Relaxed structures from a DFT study of a vacancy of Te beside a vacancy of Te in the same plane in free-standing monolayer 2H-MoTe2

They can include metastable forms and reference structures, such as a clean host or a free molecule. Learned potentials proposed many of the starting structures, and made any amorphous part.

A slab (Mo36Te70, charge -2, net moment 2 μB), relaxed in r2SCAN+rVV10:
106
Lattice="21.2375 0 0 -10.6187 18.3922 0 0 0 20" pbc="T T F"
Te -1.749 5.224 7.956
Te 1.857 5.183 8.012
Te -0.082 2.097 8.348
Te 3.464 2.071 8.319
Te 17.755 2.07 8.339
Te 5.368 5.103 8.283
Te 15.91 5.117 8.304
Te -3.561 8.164 8.339
Te 0.013 8.154 8.286
Te 3.573 8.233 8.279
Te 8.818 17.349 8.337
Te -8.829 17.358 8.329
Te 7.065 2.04 8.406
Te 10.616 2.041 8.44
Te 14.16 2.037 8.398
Te 8.869 5.109 8.421
Te 12.392 5.111 8.43
Te 7.092 8.186 8.42
Te 14.151 8.184 8.412
Te -5.309 11.249 8.436
Te -1.772 11.243 8.387
Te 1.766 11.251 8.403
Te 5.314 11.265 8.44
Te -7.071 14.305 8.445
Te 3.538 14.316 8.447
Te -5.329 17.385 8.44
Te -1.775 17.371 8.442
Te 1.768 17.37 8.447
Te 5.325 17.384 8.445
Te 10.622 8.18 8.451
Te 12.391 11.249 8.465
Te 8.851 11.254 8.459
Te -3.541 14.311 8.451
Te -0.003 14.311 8.451
Te 7.071 14.309 8.453
Te 10.616 14.324 8.47
Mo 0.048 5.822 9.831
Mo 1.612 3.38 9.937
Mo 3.529 6.127 9.95
Mo -1.795 3.514 9.992
Mo -3.421 5.975 9.963
Mo 5.229 3.092 10.121
Mo 15.985 3.085 10.122
Mo -1.768 9.146 10.11
Mo 1.786 9.137 10.111
Mo 10.61 18.336 10.063
Mo 7.067 0.018 10.218
Mo 10.613 0.001 10.236
Mo 14.166 0.023 10.22
Mo 17.767 0.046 10.178
Mo 3.465 0.056 10.17
Mo 8.828 3.073 10.214
Mo 12.41 3.065 10.215
Mo 7.06 6.118 10.176
Mo 10.625 6.128 10.231
Mo 14.206 6.132 10.181
Mo 5.287 9.181 10.183
Mo 8.846 9.2 10.239
Mo 12.4 9.188 10.241
Mo 15.931 9.173 10.187
Mo -3.52 12.243 10.222
Mo -0.011 12.233 10.207
Mo -7.068 12.268 10.248
Mo 3.524 12.259 10.224
Mo -5.317 15.336 10.237
Mo -1.775 15.334 10.242
Mo 1.773 15.328 10.243
Mo 5.308 15.335 10.242
Mo -8.824 15.378 10.219
Mo 8.825 15.381 10.226
Mo 7.078 12.269 10.25
Mo 10.618 12.266 10.254
Te 0.001 7.819 11.727
Te 3.256 2.239 11.817
Te 17.918 2.235 11.868
Te 5.157 5.117 11.891
Te 16.108 5.093 11.911
Te -3.458 7.985 11.851
Te 3.466 8.04 11.895
Te 6.979 2.092 11.966
Te 10.615 2.063 12.006
Te 14.244 2.089 11.974
Te -0.032 4.092 11.963
Te 8.812 5.113 12.001
Te 12.444 5.113 11.996
Te 7.038 8.149 11.988
Te 14.202 8.147 12.005
Te 10.62 8.166 12.029
Te -1.754 11.131 11.976
Te 1.747 11.137 11.965
Te -5.277 11.198 12.011
Te 5.281 11.203 12.007
Te 8.843 11.241 12.044
Te 12.401 11.239 12.038
Te -7.085 14.331 12.032
Te -3.543 14.292 12.022
Te -0.004 14.273 12.016
Te 3.538 14.297 12.032
Te 7.083 14.333 12.034
Te 10.622 14.36 12.003
Te -5.374 17.437 11.983
Te -1.792 17.389 12.026
Te 1.784 17.388 12.022
Te 5.365 17.435 11.987
Te -8.899 17.481 11.98
Te 8.898 17.487 11.993

A slab (Mo36Te70, charge -2, net moment 4 μB), relaxed in r2SCAN+rVV10:
106
Lattice="21.2375 0 0 -10.6187 18.3922 0 0 0 20" pbc="T T F"
Te -1.861 5.166 7.994
Te -0.013 2.021 8.126
Te 1.8 5.145 8.097
Te 15.865 5.097 8.248
Te -3.56 8.236 8.249
Te 3.508 2.064 8.282
Te 17.75 2.067 8.282
Te 5.357 5.096 8.27
Te 0.008 8.118 8.277
Te 3.559 8.219 8.274
Te -8.817 17.345 8.279
Te 8.824 17.341 8.282
Te 7.079 2.039 8.386
Te 10.621 2.036 8.412
Te 14.162 2.034 8.374
Te 8.859 5.102 8.401
Te 12.372 5.102 8.397
Te 7.079 8.177 8.404
Te 10.616 8.175 8.419
Te 14.151 8.181 8.385
Te -1.759 11.242 8.374
Te 1.77 11.235 8.388
Te 8.846 11.245 8.425
Te 12.389 11.247 8.42
Te -5.311 11.262 8.398
Te 5.311 11.256 8.41
Te -7.067 14.305 8.404
Te -3.531 14.31 8.414
Te 0.005 14.307 8.418
Te 3.538 14.308 8.419
Te 7.07 14.302 8.412
Te 10.618 14.311 8.41
Te -5.308 17.377 8.391
Te -1.763 17.367 8.415
Te 1.772 17.366 8.418
Te 5.316 17.376 8.392
Mo -0.086 5.811 9.847
Mo 1.567 3.211 9.903
Mo -1.557 3.317 9.862
Mo -3.542 6.132 9.922
Mo 3.549 6.133 9.966
Mo -10.616 18.388 9.981
Mo 3.487 0.043 10.117
Mo 17.762 0.038 10.115
Mo 5.252 3.09 10.111
Mo 15.989 3.092 10.09
Mo 14.185 6.117 10.146
Mo -1.76 9.128 10.089
Mo 1.77 9.123 10.108
Mo -5.283 9.184 10.147
Mo 7.072 0.007 10.188
Mo 10.622 0 10.211
Mo 14.176 0.013 10.186
Mo 8.841 3.063 10.193
Mo 12.408 3.062 10.188
Mo 7.051 6.106 10.161
Mo 10.618 6.127 10.204
Mo 5.276 9.185 10.167
Mo 8.846 9.196 10.209
Mo 12.395 9.195 10.202
Mo -3.526 12.249 10.189
Mo 0 12.24 10.185
Mo -7.075 12.269 10.206
Mo 3.531 12.253 10.2
Mo 7.077 12.266 10.215
Mo 10.619 12.268 10.211
Mo -5.31 15.337 10.196
Mo -1.767 15.326 10.212
Mo 1.775 15.325 10.215
Mo 5.313 15.34 10.202
Mo -8.838 15.369 10.167
Mo 8.842 15.368 10.172
Te 17.995 2.234 11.747
Te -0.011 7.812 11.738
Te 3.278 2.202 11.782
Te 6.999 2.075 11.946
Te 14.255 2.082 11.94
Te 0.031 4.064 11.932
Te 5.173 5.104 11.896
Te 16.077 5.111 11.865
Te -3.465 8.047 11.864
Te 3.469 8.053 11.898
Te -1.752 11.136 11.94
Te 1.751 11.142 11.948
Te -5.373 17.429 11.948
Te -8.91 17.494 11.905
Te 8.917 17.495 11.909
Te 10.626 2.055 11.988
Te 8.815 5.107 11.979
Te 12.432 5.11 11.97
Te 7.038 8.148 11.961
Te 14.204 8.15 11.954
Te 10.622 8.169 11.998
Te -5.286 11.205 11.972
Te 5.289 11.21 11.986
Te 8.846 11.243 12.006
Te 12.397 11.242 12
Te -7.092 14.338 11.983
Te -3.544 14.295 11.99
Te 0.002 14.276 11.994
Te 3.549 14.3 11.999
Te 7.095 14.34 11.989
Te 10.623 14.357 11.964
Te -1.785 17.381 11.996
Te 1.795 17.385 11.994
Te 5.382 17.436 11.951

A slab (Mo36Te70, charge -2, net moment 2 μB), relaxed in r2SCAN+rVV10:
106
Lattice="21.2375 0 0 -10.6187 18.3922 0 0 0 20" pbc="T T F"
Te -1.786 5.203 7.928
Te 1.788 5.214 7.933
Te 0.005 8.204 8.244
Te 5.356 5.093 8.309
Te 15.872 5.095 8.295
Te -3.583 8.189 8.3
Te 3.589 8.195 8.296
Te 7.079 2.034 8.406
Te 10.617 2.041 8.44
Te 14.158 2.036 8.41
Te 3.433 2.087 8.442
Te 17.79 2.086 8.438
Te 8.856 5.107 8.438
Te 12.38 5.107 8.439
Te 7.098 8.182 8.416
Te 14.141 8.182 8.418
Te -5.318 11.263 8.426
Te -1.776 11.263 8.366
Te 1.782 11.266 8.365
Te 5.323 11.265 8.423
Te -3.545 14.321 8.444
Te 0.002 14.319 8.434
Te 3.551 14.323 8.444
Te -8.816 17.355 8.359
Te 5.331 17.389 8.449
Te 8.826 17.368 8.379
Te 10.619 8.176 8.457
Te 12.388 11.249 8.475
Te 8.853 11.25 8.475
Te -7.081 14.312 8.473
Te 7.086 14.314 8.468
Te 10.623 14.322 8.481
Te -5.332 17.391 8.46
Te -1.774 17.375 8.451
Te 1.777 17.377 8.45
Te 0.007 2.246 8.875
Mo -0.006 5.892 9.777
Mo -3.452 5.989 9.934
Mo 3.44 6.014 9.938
Mo -1.774 9.157 10.075
Mo 1.787 9.161 10.075
Mo 10.648 18.235 10.142
Mo 3.473 -0.002 10.228
Mo 7.071 0.026 10.233
Mo 10.621 0.006 10.239
Mo 14.177 0.02 10.232
Mo 17.74 0.004 10.23
Mo 5.285 3.066 10.156
Mo 8.834 3.059 10.224
Mo 12.399 3.059 10.224
Mo 15.953 3.084 10.154
Mo -2.052 3.738 10.154
Mo 2.04 3.737 10.157
Mo 7.043 6.131 10.186
Mo 10.618 6.128 10.241
Mo 14.199 6.127 10.186
Mo 5.312 9.192 10.175
Mo 8.845 9.188 10.246
Mo 12.393 9.187 10.247
Mo 15.93 9.187 10.175
Mo 0.003 12.236 10.182
Mo -3.523 12.252 10.21
Mo 3.53 12.254 10.208
Mo -1.77 15.325 10.236
Mo 1.774 15.327 10.235
Mo 5.312 15.346 10.248
Mo -7.064 12.261 10.256
Mo 7.066 12.265 10.254
Mo 10.621 12.27 10.269
Mo -5.303 15.339 10.25
Mo -8.844 15.369 10.254
Mo 8.847 15.363 10.252
Te 0.007 7.864 11.687
Te -3.451 7.998 11.833
Te 3.46 8.009 11.841
Te -0.009 4.232 11.932
Te 5.127 5.105 11.908
Te 16.105 5.107 11.919
Te -1.746 11.133 11.948
Te 1.753 11.136 11.947
Te 7.02 2.08 12.002
Te 10.617 2.057 12.02
Te 14.217 2.081 11.996
Te 3.382 2.185 11.968
Te 17.852 2.177 11.967
Te 8.799 5.112 12.005
Te 12.437 5.113 12.005
Te 7.032 8.153 12.001
Te 10.618 8.164 12.041
Te 14.208 8.152 12
Te -5.265 11.197 12.01
Te 5.271 11.201 12.01
Te 8.835 11.234 12.046
Te 12.404 11.232 12.048
Te -7.074 14.319 12.042
Te -3.53 14.284 12.025
Te 0.003 14.261 12.005
Te 3.536 14.286 12.021
Te 7.079 14.321 12.043
Te 10.621 14.337 12.043
Te -5.339 17.414 12.018
Te -1.78 17.378 12.024
Te 1.784 17.379 12.023
Te 5.335 17.409 12.027
Te 8.882 17.455 12.048
Te -8.87 17.45 12.072

A slab (Mo36Te70, charge -2), relaxed in r2SCAN+rVV10:
106
Lattice="21.2375 0 0 -10.6187 18.3922 0 0 0 20" pbc="T T F"
Te -1.85 5.212 7.921
Te 1.852 5.213 7.921
Te 3.532 2.06 8.291
Te 17.706 2.061 8.292
Te 5.38 5.128 8.288
Te 15.858 5.127 8.288
Te 0.001 8.063 8.33
Te -3.587 8.189 8.325
Te 3.589 8.19 8.325
Te 7.111 2.03 8.37
Te 10.619 2.034 8.415
Te 14.127 2.03 8.37
Te 8.869 5.126 8.409
Te 12.369 5.126 8.408
Te 7.103 8.215 8.418
Te 14.136 8.215 8.418
Te -1.771 11.213 8.411
Te 1.773 11.214 8.411
Te -8.883 17.43 8.444
Te -1.769 17.353 8.436
Te 1.77 17.353 8.435
Te 8.885 17.431 8.444
Te 0.001 2.264 8.53
Te 10.619 8.209 8.461
Te -5.324 11.275 8.461
Te 5.326 11.276 8.461
Te 8.858 11.287 8.497
Te 12.381 11.287 8.497
Te -7.101 14.348 8.494
Te -3.55 14.307 8.466
Te 0.001 14.283 8.464
Te 3.551 14.308 8.466
Te 7.102 14.348 8.494
Te 10.619 14.366 8.525
Te -5.336 17.39 8.46
Te 5.337 17.391 8.46
Mo 0.002 5.639 9.789
Mo 3.476 6.009 9.941
Mo 17.762 6.007 9.94
Mo -2.015 3.528 9.995
Mo 2.018 3.53 9.994
Mo 5.301 3.075 10.096
Mo 15.937 3.075 10.096
Mo -1.791 9.101 10.122
Mo 1.793 9.102 10.122
Mo 7.086 0.028 10.21
Mo 14.152 0.029 10.21
Mo 0.001 0.115 10.181
Mo 3.481 0.093 10.197
Mo 17.759 0.094 10.198
Mo 8.844 3.074 10.192
Mo 12.394 3.074 10.192
Mo 7.072 6.147 10.169
Mo 10.619 6.139 10.223
Mo 14.167 6.147 10.169
Mo 5.317 9.187 10.199
Mo 15.922 9.187 10.199
Mo -3.519 12.245 10.24
Mo 0.001 12.2 10.221
Mo 3.521 12.245 10.24
Mo -1.774 15.324 10.246
Mo 1.775 15.324 10.246
Mo 0.001 18.389 10.221
Mo 8.846 9.214 10.256
Mo 12.393 9.214 10.256
Mo -7.078 12.295 10.282
Mo 7.08 12.296 10.282
Mo 10.62 12.302 10.301
Mo -5.313 15.349 10.264
Mo 5.315 15.349 10.264
Mo -8.844 15.414 10.296
Mo 8.845 15.414 10.296
Te 0.001 7.668 11.665
Te 0.002 3.758 11.827
Te 3.433 2.26 11.918
Te 17.805 2.26 11.918
Te 5.171 5.101 11.883
Te 16.067 5.101 11.882
Te -3.478 7.976 11.872
Te 3.48 7.978 11.874
Te 7.03 2.096 11.96
Te 10.619 2.063 11.988
Te 14.208 2.096 11.96
Te 8.812 5.115 11.987
Te 12.426 5.115 11.987
Te 7.048 8.153 12.009
Te 10.619 8.17 12.036
Te 14.19 8.153 12.009
Te -1.749 11.096 11.982
Te 1.751 11.097 11.982
Te -5.276 11.205 12.03
Te 5.278 11.206 12.03
Te -3.532 14.293 12.04
Te 0.001 14.255 12.017
Te 3.533 14.293 12.04
Te -1.778 17.388 12.018
Te 1.78 17.388 12.018
Te -8.881 17.542 12.034
Te -5.349 17.458 11.994
Te 5.351 17.459 11.994
Te 8.884 17.542 12.034
Te 8.838 11.251 12.071
Te 12.401 11.251 12.071
Te -7.073 14.352 12.074
Te 7.075 14.352 12.074
Te 10.619 14.377 12.079

A slab (Mo36Te70, charge -2, net moment 2 μB), relaxed in r2SCAN+rVV10:
106
Lattice="21.2375 0 0 -10.6187 18.3922 0 0 0 20" pbc="T T F"
Te -0.006 1.98 7.993
Te -1.827 5.136 7.993
Te 1.789 5.12 8.066
Te 3.545 2.044 8.222
Te -3.573 8.217 8.208
Te 0.003 8.179 8.221
Te -8.829 17.321 8.208
Te 7.097 2.055 8.348
Te 17.839 2.125 8.309
Te 15.902 5.114 8.263
Te 1.788 11.25 8.348
Te -5.314 11.256 8.333
Te -1.754 11.275 8.302
Te -7.068 14.293 8.333
Te -3.514 14.32 8.335
Te 8.84 17.346 8.263
Te -5.271 17.367 8.302
Te 10.643 2.058 8.405
Te 14.21 2.063 8.379
Te 5.274 5.118 8.369
Te 8.828 5.112 8.422
Te 12.377 5.108 8.395
Te 3.529 8.14 8.369
Te 7.056 8.161 8.416
Te 10.592 8.164 8.418
Te 14.134 8.172 8.354
Te 5.302 11.22 8.422
Te 8.827 11.223 8.418
Te 12.373 11.231 8.38
Te 0.034 14.33 8.369
Te 3.564 14.318 8.406
Te 7.072 14.296 8.395
Te 10.604 14.285 8.354
Te -1.732 17.388 8.369
Te 1.811 17.394 8.398
Te 5.351 17.406 8.379
Mo 1.57 3.111 9.809
Mo -1.407 3.275 9.846
Mo -0.061 5.937 9.809
Mo 0.031 0.054 9.91
Mo -3.477 6.132 9.911
Mo -1.793 9.176 10.022
Mo -7.108 18.382 10.022
Mo 7.081 0.009 10.132
Mo 17.803 0.068 10.097
Mo 5.272 3.053 10.096
Mo 16.039 3.123 10.097
Mo 3.381 6.039 10.098
Mo 14.192 6.13 10.138
Mo -5.293 9.19 10.096
Mo 1.739 9.17 10.096
Mo -7.074 12.265 10.143
Mo -3.527 12.268 10.115
Mo 0.009 12.259 10.132
Mo -8.847 15.344 10.096
Mo -5.298 15.335 10.115
Mo -1.758 15.334 10.15
Mo 8.865 15.357 10.138
Mo 10.645 0.01 10.184
Mo 14.212 0.032 10.181
Mo 8.838 3.054 10.188
Mo 12.432 3.073 10.187
Mo 7.026 6.122 10.2
Mo 10.616 6.123 10.208
Mo 5.276 9.155 10.2
Mo 8.824 9.182 10.217
Mo 12.387 9.194 10.178
Mo 3.524 12.258 10.188
Mo 7.071 12.264 10.208
Mo 10.616 12.262 10.178
Mo 1.791 15.345 10.184
Mo 5.338 15.361 10.187
Te 3.286 2.088 11.715
Te 18.131 2.294 11.736
Te -0.089 7.933 11.716
Te 1.313 4.846 11.824
Te -3.474 8.078 11.819
Te -8.9 17.477 11.819
Te 7.006 2.04 11.935
Te 14.297 2.1 11.938
Te 5.161 5.059 11.919
Te 16.113 5.143 11.858
Te 3.422 8.071 11.918
Te 14.209 8.17 11.928
Te -5.282 11.22 11.908
Te -1.766 11.174 11.875
Te 1.73 11.179 11.935
Te -7.083 14.34 11.908
Te -3.543 14.304 11.92
Te 0.002 14.293 11.943
Te 10.64 14.352 11.928
Te -5.364 17.407 11.875
Te -1.779 17.379 11.943
Te 5.427 17.463 11.938
Te 8.971 17.513 11.858
Te 10.642 2.054 11.973
Te 8.816 5.094 11.984
Te 12.447 5.117 11.97
Te 7.033 8.148 12.007
Te 10.626 8.171 11.993
Te 5.279 11.219 11.984
Te 8.85 11.248 11.992
Te 12.407 11.251 11.96
Te 3.56 14.321 11.973
Te 7.115 14.352 11.97
Te 1.816 17.397 11.972

A slab (Mo36Te70, charge -2, net moment 4 μB), relaxed in HSE06:
106
Lattice="21.0747 0 0 -10.5374 18.2512 0 0 0 20" pbc="T T F"
Te -1.851 5.127 8.009
Te -0.013 2.005 8.122
Te 1.776 5.099 8.112
Te 3.489 2.042 8.292
Te 17.609 2.051 8.294
Te 5.315 5.052 8.278
Te 15.734 5.053 8.251
Te 0.004 8.06 8.293
Te -3.533 8.184 8.251
Te 3.525 8.159 8.282
Te -8.743 17.21 8.281
Te 8.749 17.207 8.285
Te 7.027 2.021 8.394
Te 10.538 2.019 8.418
Te 14.05 2.017 8.381
Te 8.789 5.061 8.403
Te 12.272 5.062 8.398
Te 7.021 8.114 8.407
Te 10.531 8.112 8.417
Te 14.04 8.119 8.385
Te -5.272 11.179 8.399
Te -1.746 11.161 8.382
Te 1.754 11.151 8.398
Te 5.266 11.171 8.413
Te 8.775 11.159 8.423
Te 12.291 11.162 8.418
Te -7.012 14.196 8.404
Te -3.503 14.201 8.419
Te 0.004 14.2 8.425
Te 3.508 14.199 8.425
Te 7.01 14.192 8.413
Te 10.534 14.201 8.409
Te -5.262 17.242 8.396
Te -1.748 17.234 8.421
Te 1.756 17.233 8.425
Te 5.271 17.243 8.399
Mo 1.561 3.165 9.904
Mo -1.543 3.284 9.861
Mo -0.094 5.775 9.855
Mo 17.546 6.094 9.923
Mo 3.52 6.088 9.974
Mo -10.536 18.245 9.979
Mo 3.469 0.038 10.117
Mo 17.62 0.039 10.117
Mo 5.216 3.062 10.115
Mo 15.861 3.066 10.093
Mo 14.068 6.072 10.14
Mo -5.248 9.118 10.14
Mo -1.748 9.066 10.093
Mo 1.752 9.058 10.115
Mo 7.021 0.004 10.188
Mo 10.539 -0.001 10.211
Mo 14.063 0.012 10.187
Mo 8.775 3.041 10.192
Mo 12.309 3.04 10.186
Mo 7 6.059 10.157
Mo 10.533 6.081 10.197
Mo 5.234 9.118 10.163
Mo 8.776 9.127 10.2
Mo 12.296 9.126 10.192
Mo -7.024 12.175 10.198
Mo -3.502 12.157 10.187
Mo -0.003 12.152 10.187
Mo 3.504 12.161 10.2
Mo 7.021 12.172 10.208
Mo 10.535 12.173 10.201
Mo -8.771 15.246 10.159
Mo -5.27 15.218 10.193
Mo -1.753 15.21 10.211
Mo 1.76 15.209 10.215
Mo 5.27 15.221 10.2
Mo 8.771 15.246 10.165
Te 17.852 2.217 11.743
Te -0.017 7.764 11.739
Te 3.263 2.175 11.779
Te 6.951 2.056 11.941
Te 14.139 2.066 11.935
Te 0.038 4.032 11.918
Te 5.143 5.065 11.89
Te 15.938 5.074 11.859
Te -3.45 7.997 11.859
Te 3.446 8.001 11.897
Te 6.984 8.087 11.947
Te 14.089 8.09 11.938
Te -1.743 11.059 11.935
Te 1.737 11.064 11.943
Te 10.539 14.245 11.948
Te -5.328 17.29 11.941
Te 5.336 17.3 11.944
Te -8.838 17.35 11.894
Te 8.844 17.352 11.9
Te 10.544 2.041 11.98
Te 8.748 5.07 11.969
Te 12.331 5.074 11.959
Te 10.538 8.108 11.983
Te -5.252 11.121 11.959
Te 5.25 11.126 11.976
Te 8.778 11.157 11.991
Te 12.298 11.156 11.983
Te -7.04 14.226 11.97
Te -3.519 14.185 11.98
Te 0 14.17 11.988
Te 3.521 14.191 11.991
Te 7.04 14.227 11.977
Te -1.771 17.247 11.99
Te 1.779 17.251 11.988

A slab (Mo36Te70, charge -2), relaxed in HSE06:
106
Lattice="21.0747 0 0 -10.5374 18.2512 0 0 0 20" pbc="T T F"
Te -1.885 5.143 7.938
Te 1.886 5.143 7.938
Te 3.587 2.012 8.199
Te 17.488 2.012 8.198
Te 7.085 2.007 8.337
Te 13.99 2.007 8.337
Te 0 2.237 8.316
Te 5.355 5.11 8.26
Te 15.72 5.11 8.259
Te -3.559 8.129 8.331
Te 3.559 8.129 8.332
Te 10.537 2.012 8.38
Te 8.808 5.102 8.382
Te 12.267 5.102 8.382
Te 0 7.838 8.411
Te 7.051 8.175 8.411
Te 10.537 8.172 8.444
Te 14.024 8.175 8.411
Te -1.749 11.077 8.434
Te 1.75 11.076 8.434
Te -5.271 17.238 8.422
Te -1.747 17.197 8.414
Te 1.747 17.197 8.414
Te 5.272 17.238 8.422
Te -5.287 11.195 8.463
Te 5.287 11.194 8.463
Te 8.793 11.227 8.49
Te 12.282 11.227 8.49
Te 0 14.134 8.463
Te -3.517 14.176 8.464
Te 3.518 14.176 8.464
Te -7.056 14.261 8.491
Te 7.056 14.261 8.491
Te 10.538 14.288 8.507
Te -8.834 17.358 8.456
Te 8.834 17.358 8.456
Mo 0 5.355 9.802
Mo 1.997 3.343 9.868
Mo 19.078 3.344 9.868
Mo 3.487 5.976 9.934
Mo 17.588 5.976 9.933
Mo 5.285 3.065 10.039
Mo 15.791 3.065 10.039
Mo 7.029 6.11 10.142
Mo 14.046 6.11 10.142
Mo -1.781 8.972 10.14
Mo 1.781 8.972 10.14
Mo 7.041 0.017 10.173
Mo 14.034 0.016 10.172
Mo 3.508 0.115 10.153
Mo 17.567 0.115 10.153
Mo 0 0.28 10.181
Mo 8.791 3.056 10.151
Mo 12.284 3.056 10.151
Mo 10.538 6.111 10.192
Mo 5.279 9.121 10.194
Mo 15.796 9.121 10.194
Mo 8.784 9.165 10.239
Mo 12.291 9.165 10.238
Mo -3.493 12.134 10.237
Mo 0 12.076 10.228
Mo 3.493 12.134 10.237
Mo -5.267 15.239 10.245
Mo -1.754 15.191 10.23
Mo 1.754 15.191 10.23
Mo 5.267 15.239 10.245
Mo 0 18.244 10.188
Mo -7.029 12.219 10.27
Mo 7.029 12.219 10.27
Mo 10.538 12.244 10.287
Mo -8.794 15.335 10.274
Mo 8.794 15.335 10.273
Te 0 7.438 11.632
Te 0 2.955 11.672
Te 3.456 2.253 11.845
Te 17.619 2.253 11.844
Te 5.162 5.056 11.847
Te 15.913 5.056 11.846
Te 10.538 2.047 11.947
Te 6.99 2.082 11.902
Te 14.085 2.082 11.902
Te 8.754 5.08 11.946
Te 12.321 5.079 11.946
Te -3.473 7.908 11.879
Te 3.474 7.908 11.879
Te 7.008 8.096 11.984
Te 10.538 8.12 12.009
Te 14.067 8.096 11.983
Te -1.739 10.978 11.976
Te 1.739 10.978 11.976
Te -5.248 11.128 12.016
Te 5.249 11.128 12.016
Te 8.776 11.188 12.049
Te 12.299 11.188 12.049
Te 0 14.131 12
Te -3.504 14.179 12.017
Te 3.505 14.179 12.017
Te -7.031 14.276 12.044
Te 7.031 14.276 12.044
Te -5.291 17.333 11.964
Te -1.76 17.251 11.981
Te 1.761 17.251 11.981
Te 5.291 17.333 11.963
Te -8.809 17.481 11.984
Te 8.809 17.481 11.984
Te 10.537 14.31 12.062

A slab (Mo36Te70, charge -2, net moment 2 μB), relaxed in HSE06:
106
Lattice="21.0747 0 0 -10.5374 18.2512 0 0 0 20" pbc="T T F"
Te -1.782 5.163 7.936
Te 1.782 5.181 7.946
Te 0.006 8.142 8.233
Te 5.316 5.052 8.295
Te 15.746 5.053 8.268
Te -3.557 8.139 8.275
Te 3.565 8.143 8.272
Te -1.762 11.18 8.347
Te 1.767 11.18 8.346
Te -8.741 17.215 8.344
Te 7.027 2.016 8.39
Te 10.535 2.025 8.423
Te 14.048 2.017 8.397
Te 3.4 2.071 8.448
Te 17.653 2.062 8.443
Te 8.787 5.067 8.422
Te 12.287 5.067 8.424
Te 7.045 8.119 8.393
Te 10.538 8.11 8.433
Te 14.032 8.119 8.396
Te -5.277 11.181 8.405
Te 5.281 11.177 8.4
Te -3.515 14.212 8.425
Te 0.001 14.21 8.417
Te 3.518 14.21 8.425
Te 7.021 14.196 8.442
Te -1.759 17.242 8.436
Te 1.762 17.243 8.435
Te 5.279 17.246 8.428
Te 8.746 17.226 8.374
Te -5.287 17.256 8.45
Te 8.786 11.162 8.452
Te 12.294 11.161 8.451
Te -7.022 14.202 8.456
Te 10.543 14.211 8.468
Te 0.011 2.239 8.878
Mo -0.008 5.86 9.771
Mo 3.428 5.994 9.918
Mo 17.625 5.961 9.906
Mo 5.257 3.041 10.138
Mo 15.823 3.069 10.134
Mo -2.037 3.713 10.146
Mo -1.762 9.094 10.052
Mo 1.779 9.096 10.053
Mo 5.277 9.123 10.147
Mo 15.804 9.12 10.146
Mo 10.572 18.064 10.138
Mo 7.024 0.026 10.213
Mo 10.541 0.006 10.216
Mo 14.069 0.011 10.211
Mo 8.767 3.034 10.201
Mo 12.302 3.033 10.201
Mo 2.023 3.71 10.152
Mo 6.988 6.089 10.16
Mo 10.538 6.084 10.215
Mo 14.1 6.081 10.16
Mo 8.778 9.114 10.216
Mo 12.297 9.114 10.217
Mo 0.003 12.143 10.157
Mo -7.012 12.164 10.228
Mo -3.495 12.159 10.183
Mo 3.502 12.157 10.181
Mo 7.009 12.168 10.224
Mo 10.542 12.168 10.239
Mo -8.768 15.244 10.233
Mo -5.255 15.214 10.229
Mo -1.756 15.206 10.213
Mo 1.759 15.208 10.211
Mo 5.266 15.219 10.224
Mo 8.761 15.224 10.227
Mo -7.081 18.24 10.216
Mo 7.038 18.236 10.218
Te 0.009 7.82 11.666
Te -3.432 7.95 11.799
Te 3.444 7.964 11.815
Te 17.698 2.141 11.936
Te 3.374 2.168 11.948
Te -0.017 4.208 11.918
Te 5.091 5.069 11.878
Te 15.984 5.07 11.895
Te -1.733 11.052 11.917
Te 1.739 11.054 11.917
Te 10.535 2.042 11.991
Te 6.973 2.063 11.977
Te 14.105 2.063 11.966
Te 8.731 5.076 11.97
Te 12.345 5.076 11.969
Te 6.982 8.093 11.968
Te 10.537 8.102 12.006
Te 14.098 8.092 11.965
Te -5.226 11.112 11.975
Te 5.231 11.113 11.975
Te 8.768 11.144 12.007
Te 12.308 11.142 12.013
Te -7.015 14.202 12.012
Te -3.498 14.17 11.996
Te 0.002 14.151 11.974
Te 3.503 14.169 11.989
Te 7.014 14.195 12.014
Te 10.539 14.218 12.005
Te -1.762 17.243 11.995
Te 1.767 17.243 11.993
Te -5.287 17.273 11.994
Te 5.276 17.258 12.011
Te 8.795 17.284 12.02
Te -8.789 17.296 12.064
